Relaxed structures from a DFT study of Ga on Si's site next to interstitial H in SiGe (F-43m)

They can include metastable forms and reference structures, such as a clean host or a free molecule. Learned potentials proposed many of the starting structures, and made any amorphous part.

A periodic cell (GaGe128HSi127, charge -2), relaxed in DD-r2SCAN (7.7% exact exchange):
257
Lattice="-11.0769 11.0769 11.0769 11.0769 -11.0769 11.0769 11.0769 11.0769 -11.0769" pbc="T T T"
Si 9.689 9.689 -9.688
Ge 8.308 8.307 -8.301
Ge 11.075 11.076 -8.304
Ge 8.306 13.845 -8.304
Si 6.918 9.688 -6.914
Si 9.687 12.457 -6.914
Ge 11.085 8.307 -5.55
Ge 13.847 5.539 -5.538
Ge 5.544 8.314 -5.513
Ge 8.304 11.074 -5.525
Si 6.944 6.909 -4.152
Si 12.46 6.921 -4.154
Si 9.722 9.695 -4.156
Si 6.925 12.492 -4.156
Si 4.182 4.159 -4.148
Si 15.233 4.158 -4.15
Ge 2.771 2.784 -2.769
Ge 8.317 2.763 -2.765
Ge 5.552 5.544 -2.769
Ge 11.083 5.526 -2.769
Ge 2.774 8.322 -2.769
Ge 8.384 8.272 -2.803
Ge 13.841 8.307 -2.764
Ge 5.502 11.153 -2.803
Ge 5.537 16.611 -2.764
H 5.747 8.517 -2.603
Si 6.648 9.418 -1.65
Si 4.153 1.394 -1.384
Si 1.364 4.134 -1.362
Si 12.467 4.146 -1.388
Si 6.925 4.155 -1.406
Ga 4.136 6.906 -1.35
Si 9.721 6.916 -1.378
Si 12.454 9.693 -1.382
Si 4.147 12.491 -1.378
Si 6.923 15.223 -1.382
Si 9.654 12.423 -1.345
Ge 8.18 10.95 -0.133
Ge 2.77 0.005 0
Ge 8.303 0.004 -0.003
Ge 13.847 0 0.003
Ge 5.536 2.785 -0.002
Ge 11.073 2.772 0.001
Ge 16.616 2.77 0.001
Ge 2.731 5.501 0.015
Ge 13.842 5.541 -0.001
Ge 8.295 5.551 -0.005
Ge 0.015 8.306 -0.002
Ge 11.071 8.319 0.017
Ge 2.781 11.065 -0.005
Ge 0.002 13.843 0.001
Ge 5.549 13.841 0.017
Ge 2.772 16.611 -0.001
Ge 0 19.386 0.001
Ge 5.505 8.275 0.089
Si 9.649 9.728 1.345
Si 6.958 12.418 1.345
Si 4.157 -1.382 1.381
Si 15.229 -1.386 1.391
Si 1.38 1.384 1.389
Si 6.916 1.393 1.38
Si 12.458 1.388 1.383
Si 17.996 1.382 1.389
Si -1.386 4.15 1.389
Si 4.128 4.147 1.391
Si 9.683 4.165 1.377
Si 15.229 4.16 1.38
Si 1.377 6.897 1.391
Si 6.933 6.938 1.415
Si 12.459 6.93 1.386
Si -1.377 9.686 1.38
Si 4.169 9.703 1.415
Si 1.395 12.453 1.377
Si -1.382 15.228 1.383
Si 4.16 15.229 1.386
Si 1.39 17.998 1.38
Ge 13.845 -2.771 2.777
Ge 5.539 0.003 2.77
Ge 11.069 0.001 2.762
Ge 16.614 0 2.776
Ge 2.773 2.756 2.783
Ge 8.305 2.774 2.766
Ge 13.846 2.775 2.765
Ge -0.013 5.543 2.783
Ge 5.536 5.531 2.764
Ge 11.074 5.541 2.769
Ge -2.767 8.308 2.77
Ge 2.761 8.306 2.764
Ge 8.332 8.315 2.775
Ge 0.004 11.075 2.766
Ge 5.545 11.102 2.775
Ge 11.06 11.066 2.753
Ge 2.772 13.844 2.769
Ge 8.296 13.83 2.753
Ge 0.005 16.616 2.765
Si 1.391 -1.389 4.148
Si 12.449 -1.38 4.147
Si 15.22 1.389 4.15
Si 4.153 6.923 4.147
Si 6.926 9.695 4.146
Si -1.381 17.99 4.15
Si 4.156 -4.153 4.155
Si 15.239 -4.145 4.169
Si 6.922 -1.383 4.153
Si 4.149 1.373 4.167
Si 9.689 1.389 4.151
Si 1.381 4.15 4.156
Si 6.914 4.152 4.154
Si 12.458 4.157 4.151
Si -1.397 6.919 4.167
Si 9.7 6.931 4.161
Si -4.153 9.692 4.153
Si 1.382 9.684 4.154
Si -1.381 12.459 4.151
Si 4.161 12.469 4.161
Si 1.387 15.228 4.151
Ge 5.539 -2.768 5.541
Ge 11.07 -2.776 5.53
Ge 2.766 -0.008 5.548
Ge 8.308 0.001 5.539
Ge 13.839 -0.003 5.523
Ge -0.001 2.769 5.543
Ge 5.537 2.765 5.542
Ge 11.075 2.772 5.539
Ge 16.614 2.778 5.527
Ge -2.777 5.535 5.548
Ge 2.769 5.539 5.536
Ge 8.305 5.54 5.534
Ge 13.846 5.54 5.539
Ge -5.538 8.309 5.541
Ge -0.004 8.307 5.542
Ge 5.54 8.309 5.531
Ge 11.084 8.309 5.544
Ge -2.769 11.077 5.539
Ge 2.771 11.075 5.534
Ge 8.308 11.078 5.535
Ge 0.002 13.844 5.539
Ge 5.539 13.854 5.544
Ge -2.773 16.609 5.523
Ge 13.853 -5.531 5.556
Si 9.699 -6.918 6.927
Si 6.927 -4.155 6.922
Si 12.466 -4.125 6.929
Si 4.152 -1.389 6.93
Si 9.696 -1.383 6.921
Si 15.216 -1.363 6.924
Si 1.383 1.384 6.932
Si 6.921 1.384 6.926
Si 12.459 1.383 6.916
Si -1.385 4.152 6.932
Si 4.153 4.155 6.924
Si 9.687 4.158 6.921
Si 15.228 4.153 6.923
Si -4.159 6.922 6.93
Si 1.386 6.923 6.924
Si 6.921 6.926 6.92
Si 12.465 6.926 6.927
Si -6.924 9.697 6.922
Si -1.386 9.691 6.926
Si 4.156 9.691 6.92
Si 9.693 9.695 6.923
Si -4.152 12.466 6.921
Si 1.388 12.457 6.921
Si 6.926 12.463 6.923
Si -1.387 15.228 6.916
Ge 8.31 -8.307 8.307
Ge 5.54 -5.535 8.311
Ge 11.091 -5.537 8.308
Ge 8.313 -2.771 8.307
Ge -0.005 0.016 8.321
Ge 5.538 -0.001 8.311
Ge 11.07 0.01 8.312
Ge -2.754 2.764 8.321
Ge 2.77 2.773 8.309
Ge 8.302 2.776 8.309
Ge 13.833 2.776 8.308
Ge 0.003 5.54 8.309
Ge 5.537 5.542 8.307
Ge 11.071 5.545 8.308
Ge -8.305 8.309 8.311
Ge -2.77 8.307 8.311
Ge 2.772 8.307 8.307
Ge 8.306 8.31 8.306
Ge -5.541 11.083 8.307
Ge 0.006 11.072 8.309
Ge 5.54 11.075 8.306
Ge 2.775 13.84 8.308
Si 6.926 -6.922 9.693
Si 4.152 -4.153 9.693
Si 9.701 -4.154 9.692
Si 6.925 -1.387 9.689
Si 12.462 -1.382 9.671
Si 4.152 1.385 9.695
Si 9.686 1.392 9.689
Si 1.38 4.149 9.698
Si 6.919 4.158 9.694
Si 12.453 4.16 9.689
Si -6.923 6.922 9.693
Si -1.385 6.921 9.695
Si 4.151 6.92 9.695
Si 9.688 6.927 9.693
Si -9.692 9.695 9.693
Si -4.157 9.695 9.689
Si 1.388 9.688 9.694
Si 6.915 9.685 9.694
Si 9.676 12.446 9.696
Si -1.378 12.456 9.689
Si 4.158 12.458 9.693
Ge 11.055 -8.329 11.074
Ge 8.312 -5.538 11.077
Ge 5.538 -2.768 11.075
Ge 2.764 0.001 11.078
Ge 8.311 -0.004 11.074
Ge -0.013 2.757 11.066
Ge 5.537 2.77 11.079
Ge -2.769 5.534 11.078
Ge 2.766 5.535 11.078
Ge 8.307 5.539 11.08
Ge -5.538 8.308 11.075
Ge 0 8.307 11.079
Ge 5.533 8.303 11.081
Ge 8.296 11.065 11.08
Si 6.925 -4.15 12.458
Si 4.152 -1.386 12.458
Si 1.375 1.386 12.463
Si 6.925 1.378 12.456
Si -1.383 4.145 12.463
Si 4.152 4.154 12.466
Si -4.156 6.921 12.458
Si 1.385 6.922 12.466
Si 6.922 6.921 12.468
Si -1.392 9.694 12.456
Ge 5.538 -5.531 13.841
Ge 2.769 -2.768 13.849
Ge 5.537 -0.005 13.842
Ge 2.764 2.769 13.848
Ge 8.308 2.762 13.839
Ge -5.538 5.538 13.849
Ge -0.001 5.533 13.848
Ge -8.301 8.308 13.841
Ge -2.774 8.306 13.842
Ge 5.536 5.538 13.854
Si 6.918 -6.917 15.225
Si 4.154 -4.151 15.232
Si 1.378 -1.379 15.226
Si -1.383 1.386 15.223
Si 4.153 1.379 15.224
Si -4.149 4.148 15.226
Si 6.927 4.142 15.224
Si 1.393 4.163 15.241
Si -1.391 6.923 15.224
Ge 2.764 0.001 16.613
Ge 0 2.77 16.613
Ge 5.532 2.763 16.606
Ge -2.769 5.534 16.613
Si 1.389 1.392 18.004
Ge 0 0.003 19.384

A periodic cell (GaGe128HSi127), relaxed in r2SCAN:
257
Lattice="-11.0934 11.0934 11.0934 11.0934 -11.0934 11.0934 11.0934 11.0934 -11.0934" pbc="T T T"
Ge 11.051 8.329 -5.588
Ge 8.311 11.099 -5.551
Ge 8.318 5.546 -5.546
Ge 5.545 8.319 -5.546
Ge 5.545 13.867 -5.545
Si 4.159 4.164 -4.156
Si 9.707 4.159 -4.158
Si 6.931 6.933 -4.16
Si 12.414 6.916 -4.225
Si 4.159 9.7 -4.152
Si 9.693 9.713 -4.165
Si 6.928 12.484 -4.158
Si 4.158 15.254 -4.159
Ge 2.773 2.774 -2.773
Ge 8.32 2.773 -2.771
Ge 13.869 2.773 -2.77
Ge 5.546 5.548 -2.771
Ge 11.09 5.543 -2.761
Ge 2.772 8.317 -2.769
Ge 8.315 8.322 -2.774
Ge 5.545 11.094 -2.772
Ge 2.773 13.867 -2.772
Si 4.16 1.387 -1.387
Si 15.256 1.386 -1.384
Si 12.472 4.142 -1.375
Si 1.387 4.161 -1.388
Si 6.933 4.16 -1.386
Si 4.16 6.934 -1.386
Si 9.699 6.935 -1.387
Si 1.386 9.707 -1.385
Si 6.931 9.708 -1.385
Si 4.159 12.481 -1.385
Si 1.39 15.257 -1.386
Ge 2.774 0 -0.001
Ge 13.866 0.001 0.002
Ge 19.413 0 -0.001
Ge 0.001 2.774 -0.001
Ge 5.547 2.774 0
Ge 11.079 2.761 0
Ge 16.641 2.775 0.001
Ge 8.318 5.545 0.003
Ge 2.772 5.551 -0.003
Ge -0.001 8.321 0.002
Ge 5.546 8.318 0
Ge 11.09 8.309 0.005
Ge 2.773 11.093 0.001
Ge 8.318 11.094 0.002
Ge 0.006 13.873 0.001
Ge 5.546 13.867 0.001
Ge 2.775 16.641 0
Ge 0 19.413 -0.001
Ge 13.817 5.478 0.07
Si 4.161 -1.385 1.385
Si 9.705 -1.388 1.388
Si 15.252 -1.386 1.387
Si 1.388 1.39 1.383
Si 6.934 1.386 1.386
Si 12.478 1.384 1.39
Si 18.025 1.387 1.386
Si 15.24 4.124 1.424
Si -1.386 4.162 1.386
Si 4.161 4.169 1.378
Si 9.706 4.158 1.389
Si 1.387 6.935 1.387
Si 6.933 6.934 1.388
Si 12.472 6.923 1.406
Si -1.384 9.709 1.39
Si 4.159 9.704 1.384
Si 9.707 9.706 1.389
Si 1.388 12.482 1.388
Si 6.932 12.48 1.388
Si -1.386 15.253 1.386
Si 4.16 15.253 1.387
Si 1.385 18.026 1.385
Ge 8.321 -2.775 2.774
Ge 13.866 -2.773 2.774
Ge -0.006 0.006 2.765
Ge 5.548 0 2.772
Ge 11.092 -0.003 2.775
Ge 16.638 0 2.774
Ge 13.865 2.743 2.804
Ge 2.772 2.789 2.758
Ge 8.319 2.773 2.775
Ge 0.001 5.549 2.774
Ge 5.547 5.548 2.774
Ge 11.079 5.548 2.787
Ge -2.743 8.321 2.804
Ge 2.773 8.321 2.774
Ge 8.32 8.319 2.775
Ge 0.003 11.095 2.775
Ge 5.546 11.087 2.768
Ge -2.772 13.868 2.775
Ge 2.775 13.866 2.774
Ge 0 16.639 2.772
Si 1.381 -1.381 4.147
Si 4.163 1.413 4.135
Si -1.413 18.024 4.135
Si 15.252 -4.16 4.16
Si 6.934 -1.387 4.161
Si 12.48 -1.388 4.163
Si 18.022 -1.387 4.158
Si -1.39 1.39 4.158
Si 9.706 1.386 4.162
Si 15.253 1.368 4.18
Si -4.161 4.162 4.161
Si 1.388 4.165 4.158
Si 6.934 4.161 4.161
Si 12.478 4.157 4.164
Si -1.367 6.934 4.18
Si 4.16 6.935 4.16
Si 9.698 6.932 4.17
Si -4.157 9.709 4.164
Si 1.389 9.707 4.163
Si 6.933 9.706 4.159
Si -1.386 12.481 4.162
Si 4.161 12.471 4.152
Si -4.161 15.253 4.161
Si 1.388 15.253 4.161
Ge 13.866 -5.546 5.548
Ge 5.551 -2.784 5.544
Ge 11.093 -2.774 5.547
Ge 2.764 0.043 5.504
Ge 8.321 -0.002 5.549
Ge -0.006 2.782 5.542
Ge 5.548 2.776 5.548
Ge -2.774 5.549 5.548
Ge 2.774 5.549 5.547
Ge 13.866 5.546 5.547
Ge -5.546 8.321 5.547
Ge 5.547 8.321 5.548
Ge 11.093 8.319 5.547
Ge 2.774 11.094 5.547
Ge 8.321 11.091 5.546
Ge 0.002 13.866 5.549
Ge 5.546 13.854 5.534
Ge 2.785 16.636 5.544
Ge 13.865 -0.012 5.56
Ge 11.091 2.772 5.55
Ge 8.314 5.547 5.554
Ge 0.012 8.322 5.56
Ge -2.772 11.095 5.55
Ge -5.547 13.873 5.554
Si 6.952 -4.17 6.926
Si 12.479 -4.161 6.934
Si 9.706 -1.389 6.936
Si 4.177 -1.32 6.868
Si 1.381 1.401 6.929
Si 6.934 1.386 6.935
Si 12.48 1.385 6.936
Si -1.39 4.165 6.935
Si 4.161 4.163 6.933
Si 9.705 4.16 6.935
Si -4.16 6.935 6.934
Si 1.394 6.934 6.941
Si 6.93 6.934 6.937
Si 12.48 6.933 6.933
Si -6.933 9.707 6.933
Si -1.385 9.707 6.936
Si 4.161 9.708 6.934
Si 9.708 9.705 6.934
Si -4.16 12.482 6.935
Si 1.389 12.481 6.936
Si 6.936 12.478 6.932
Si 4.171 15.235 6.926
Ge 2.545 -2.544 8.092
Ge 5.615 -5.615 8.272
Ge 11.093 -5.547 8.32
Ge 8.321 -2.776 8.324
Ge -0.043 0.043 8.312
Ge 5.551 0.004 8.332
Ge 11.093 0 8.322
Ge -2.789 2.789 8.319
Ge 2.772 2.779 8.319
Ge 8.321 2.774 8.322
Ge 0 5.549 8.322
Ge 5.546 5.547 8.323
Ge 11.094 5.547 8.32
Ge -5.551 5.551 8.319
Ge -8.317 8.317 8.319
Ge -2.773 8.321 8.321
Ge 2.776 8.322 8.324
Ge 8.32 8.32 8.321
Ge -5.547 11.093 8.32
Ge 0 11.094 8.322
Ge 5.548 11.094 8.32
H 3.45 -3.444 8.996
Si 6.97 -6.97 9.695
Si 9.708 -4.162 9.71
Si 6.952 -1.379 9.718
Si 1.321 -1.32 9.725
Si -1.413 1.413 9.711
Si 4.159 1.394 9.707
Si 9.716 1.396 9.709
Si -4.169 4.169 9.709
Si 1.385 4.163 9.708
Si 6.934 4.16 9.707
Si -6.934 6.934 9.707
Si -1.387 6.935 9.708
Si 4.16 6.934 9.707
Si 9.706 6.933 9.706
Si -9.7 9.7 9.707
Si -4.163 9.704 9.707
Si 1.387 9.708 9.708
Si 6.933 9.707 9.706
Si -1.395 12.471 9.709
Ga 4.428 -4.428 9.976
Ge 8.318 -5.547 11.095
Ge 2.785 0.004 11.098
Ge 8.333 0.014 11.093
Ge 0 2.776 11.095
Ge 5.549 2.775 11.096
Ge -2.773 5.548 11.094
Ge 2.775 5.548 11.093
Ge 8.32 5.547 11.093
Ge -5.548 8.318 11.094
Ge 0 8.321 11.094
Ge 5.543 8.322 11.09
Ge -2.779 11.087 11.094
Ge 5.615 -2.724 11.163
Si 6.97 -4.147 12.518
Si 4.171 -1.379 12.499
Si 1.388 1.386 12.482
Si 6.935 1.388 12.483
Si -1.386 4.161 12.481
Si 4.16 4.16 12.481
Si -4.16 6.934 12.481
Si 1.39 6.934 12.477
Si 6.924 6.932 12.472
Si 9.703 9.706 12.476
Ge 8.318 -8.318 13.865
Ge 5.547 -5.547 13.866
Ge 2.776 -2.776 13.869
Ge 0.002 -0.002 13.868
Ge 5.546 0.014 13.88
Ge -2.772 2.773 13.866
Ge 2.775 2.774 13.869
Ge -5.544 5.545 13.866
Ge 0.006 5.547 13.862
Ge 5.546 5.547 13.867
Ge -8.322 8.322 13.862
Ge 8.305 8.322 13.852
Si -6.934 6.935 15.247
Si -1.377 6.932 15.246
Si 4.162 -4.162 15.255
Si 1.389 -1.389 15.254
Si -1.386 1.386 15.253
Si 4.161 1.396 15.264
Si -4.158 4.158 15.253
Si 1.388 4.16 15.253
Ge 2.774 0 16.641
Ge 0.003 2.772 16.639
Ge -2.76 5.548 16.627
Si 1.389 1.385 18.027
Si -1.384 4.157 18.025
Ge 0.012 -0.012 19.413
Ge -2.743 2.743 19.413
Si -1.368 1.368 20.801

A periodic cell (GaGe128HSi127, charge -2), relaxed in r2SCAN:
257
Lattice="-11.0934 11.0934 11.0934 11.0934 -11.0934 11.0934 11.0934 11.0934 -11.0934" pbc="T T T"
Si 9.703 9.703 -9.702
Ge 8.319 8.319 -8.313
Ge 11.091 11.092 -8.316
Ge 8.318 13.865 -8.316
Si 6.928 9.702 -6.924
Si 9.701 12.475 -6.924
Ge 11.101 8.319 -5.558
Ge 13.867 5.547 -5.546
Ge 5.552 8.326 -5.522
Ge 8.316 11.09 -5.533
Si 4.188 4.165 -4.154
Si 15.255 4.164 -4.155
Si 6.953 6.919 -4.158
Si 12.478 6.931 -4.16
Si 9.736 9.709 -4.162
Si 6.934 12.511 -4.163
Ge 2.774 2.788 -2.772
Ge 8.329 2.767 -2.768
Ge 11.099 5.534 -2.773
Ge 5.559 5.552 -2.773
Ge 2.777 8.334 -2.773
Ge 8.395 8.284 -2.807
Ge 13.861 8.319 -2.768
Ge 5.51 11.171 -2.807
Ge 5.545 16.636 -2.768
H 5.757 8.533 -2.603
Si 6.66 9.435 -1.648
Si 4.158 1.396 -1.386
Si 1.366 4.14 -1.364
Si 6.935 4.161 -1.408
Si 12.484 4.152 -1.39
Ga 4.142 6.916 -1.353
Si 9.735 6.927 -1.38
Si 12.471 9.708 -1.384
Si 4.152 12.51 -1.38
Si 6.933 15.246 -1.384
Si 9.667 12.442 -1.348
Ge 8.191 10.966 -0.134
Ge 2.773 0.005 0.001
Ge 8.315 0.004 -0.002
Ge 13.867 0 0.003
Ge 5.543 2.789 -0.001
Ge 11.089 2.776 0.001
Ge 16.64 2.774 0.001
Ge 2.735 5.51 0.015
Ge 13.861 5.55 -0.001
Ge 8.306 5.559 -0.005
Ge 0.015 8.318 -0.002
Ge 11.087 8.331 0.017
Ge 2.784 11.082 -0.006
Ge 0.002 13.864 0.001
Ge 5.557 13.862 0.016
Ge 2.775 16.636 -0.001
Ge 0 19.415 0.001
Ge 5.512 8.287 0.089
Si 9.662 9.741 1.347
Si 6.966 12.437 1.347
Si 4.163 -1.384 1.383
Si 15.251 -1.388 1.393
Si 1.381 1.386 1.392
Si 6.926 1.395 1.382
Si 12.476 1.391 1.386
Si 18.022 1.384 1.391
Si -1.388 4.156 1.392
Si 4.133 4.153 1.393
Si 9.697 4.172 1.379
Si 15.25 4.166 1.382
Si 1.378 6.907 1.393
Si 6.942 6.949 1.418
Si 12.477 6.94 1.389
Si -1.38 9.7 1.382
Si 4.174 9.717 1.418
Si 1.397 12.472 1.379
Si -1.384 15.25 1.386
Si 4.166 15.252 1.389
Si 1.392 18.025 1.382
Ge 13.865 -2.775 2.781
Ge 5.546 0.003 2.774
Ge 11.085 0.001 2.767
Ge 16.638 0.001 2.78
Ge 2.776 2.76 2.788
Ge 8.317 2.778 2.771
Ge 13.866 2.78 2.769
Ge 5.543 5.539 2.769
Ge -0.014 5.551 2.787
Ge 11.09 5.55 2.773
Ge -2.772 8.321 2.774
Ge 2.765 8.318 2.768
Ge 8.343 8.327 2.779
Ge 0.004 11.091 2.77
Ge 5.552 11.119 2.779
Ge 11.075 11.082 2.757
Ge 2.775 13.864 2.773
Ge 8.308 13.85 2.757
Ge 0.005 16.64 2.769
Si 4.162 -4.16 4.161
Si 15.261 -4.152 4.175
Si 1.392 -1.392 4.154
Si 6.932 -1.385 4.159
Si 12.467 -1.382 4.153
Si 4.154 1.375 4.173
Si 9.703 1.391 4.157
Si 15.242 1.392 4.156
Si 1.382 4.157 4.162
Si 6.924 4.158 4.16
Si 12.476 4.164 4.158
Si -1.4 6.929 4.173
Si 4.158 6.933 4.153
Si 9.713 6.942 4.168
Si -4.16 9.706 4.159
Si 1.384 9.698 4.16
Si 6.935 9.71 4.153
Si -1.383 12.477 4.157
Si 4.167 12.488 4.168
Si 1.389 15.251 4.158
Si -1.383 18.016 4.156
Ge 5.547 -2.772 5.55
Ge 11.086 -2.78 5.538
Ge 8.319 0.001 5.547
Ge 13.859 -0.003 5.532
Ge 11.09 2.776 5.548
Ge 16.638 2.782 5.535
Ge 2.773 5.547 5.544
Ge 8.317 5.549 5.542
Ge 13.866 5.548 5.548
Ge -5.547 8.321 5.55
Ge 5.547 8.322 5.539
Ge -2.774 11.094 5.547
Ge 2.774 11.091 5.542
Ge 8.32 11.095 5.543
Ge 0.002 13.865 5.548
Ge -2.778 16.633 5.532
Ge 13.873 -5.539 5.564
Ge 2.769 -0.008 5.557
Ge -0.002 2.773 5.552
Ge 5.545 2.769 5.551
Ge -2.782 5.544 5.557
Ge -0.005 8.319 5.551
Ge 11.1 8.321 5.553
Ge 5.547 13.875 5.553
Si 9.713 -6.928 6.937
Si 6.936 -4.161 6.933
Si 12.484 -4.131 6.939
Si 4.157 -1.392 6.94
Si 9.71 -1.385 6.931
Si 15.238 -1.365 6.935
Si 1.384 1.386 6.942
Si 6.931 1.386 6.936
Si 12.476 1.385 6.926
Si -1.388 4.159 6.942
Si 4.159 4.162 6.934
Si 9.701 4.165 6.931
Si 15.25 4.159 6.933
Si -4.166 6.932 6.94
Si 1.387 6.933 6.934
Si 6.931 6.936 6.93
Si 12.483 6.937 6.938
Si -6.935 9.711 6.933
Si -1.388 9.706 6.936
Si 4.162 9.706 6.93
Si 9.707 9.71 6.933
Si -4.159 12.484 6.931
Si 1.39 12.475 6.931
Si 6.935 12.482 6.933
Si -1.389 15.251 6.926
Ge 8.322 -8.32 8.32
Ge 5.547 -5.543 8.324
Ge 11.107 -5.545 8.321
Ge 8.325 -2.775 8.319
Ge -0.006 0.016 8.333
Ge 5.545 -0.001 8.323
Ge 11.086 0.01 8.325
Ge -2.758 2.769 8.333
Ge 2.773 2.777 8.321
Ge 8.314 2.78 8.322
Ge 13.853 2.781 8.32
Ge 0.003 5.548 8.321
Ge 5.545 5.551 8.32
Ge 11.087 5.553 8.32
Ge -8.318 8.322 8.324
Ge -2.775 8.32 8.323
Ge 2.776 8.319 8.32
Ge 8.317 8.322 8.319
Ge -5.549 11.099 8.32
Ge 0.005 11.088 8.322
Ge 5.548 11.092 8.319
Ge 2.778 13.861 8.321
Si 6.935 -6.932 9.708
Si 4.157 -4.159 9.708
Si 9.715 -4.161 9.707
Si 6.935 -1.389 9.704
Si 12.48 -1.384 9.685
Si 4.157 1.387 9.709
Si 9.7 1.394 9.704
Si 1.381 4.155 9.712
Si 6.928 4.164 9.708
Si 12.471 4.166 9.704
Si -6.933 6.932 9.708
Si -1.387 6.932 9.709
Si 4.156 6.931 9.71
Si 9.702 6.938 9.708
Si -9.707 9.71 9.708
Si -4.163 9.71 9.704
Si 1.39 9.703 9.708
Si 6.925 9.699 9.708
Si -1.381 12.474 9.704
Si 4.163 12.476 9.708
Si 9.69 12.464 9.711
Ge 11.071 -8.341 11.091
Ge 8.324 -5.546 11.094
Ge 5.546 -2.772 11.091
Ge 2.767 0.001 11.095
Ge 8.323 -0.004 11.091
Ge -0.014 2.76 11.082
Ge 5.545 2.774 11.096
Ge -2.773 5.542 11.095
Ge 2.769 5.544 11.094
Ge 8.319 5.547 11.096
Ge -5.546 8.32 11.091
Ge 0 8.319 11.096
Ge 5.541 8.315 11.098
Ge 8.307 11.082 11.096
Si 6.934 -4.156 12.477
Si 4.157 -1.388 12.477
Si 1.377 1.388 12.481
Si 6.934 1.38 12.475
Si -1.386 4.151 12.481
Si 4.158 4.16 12.485
Si -4.162 6.932 12.477
Si 1.386 6.932 12.485
Si 6.931 6.931 12.487
Si -1.394 9.709 12.475
Ge 5.546 -5.539 13.861
Ge 2.772 -2.772 13.87
Ge 5.544 -0.005 13.862
Ge 2.767 2.772 13.868
Ge 8.32 2.766 13.86
Ge -5.546 5.547 13.87
Ge -0.002 5.542 13.868
Ge 5.543 5.546 13.875
Ge -8.314 8.32 13.861
Ge -2.779 8.319 13.862
Si 6.927 -6.927 15.247
Si 1.379 -1.381 15.249
Si -1.386 1.388 15.246
Si 4.159 1.381 15.247
Si 6.937 4.148 15.247
Si -4.155 4.154 15.249
Si -1.394 6.934 15.247
Si 4.159 -4.157 15.255
Si 1.394 4.169 15.264
Ge 2.768 0 16.638
Ge -0.001 2.774 16.638
Ge 5.539 2.766 16.631
Ge -2.774 5.542 16.638
Si 1.39 1.394 18.031
Ge -0.001 0.003 19.413
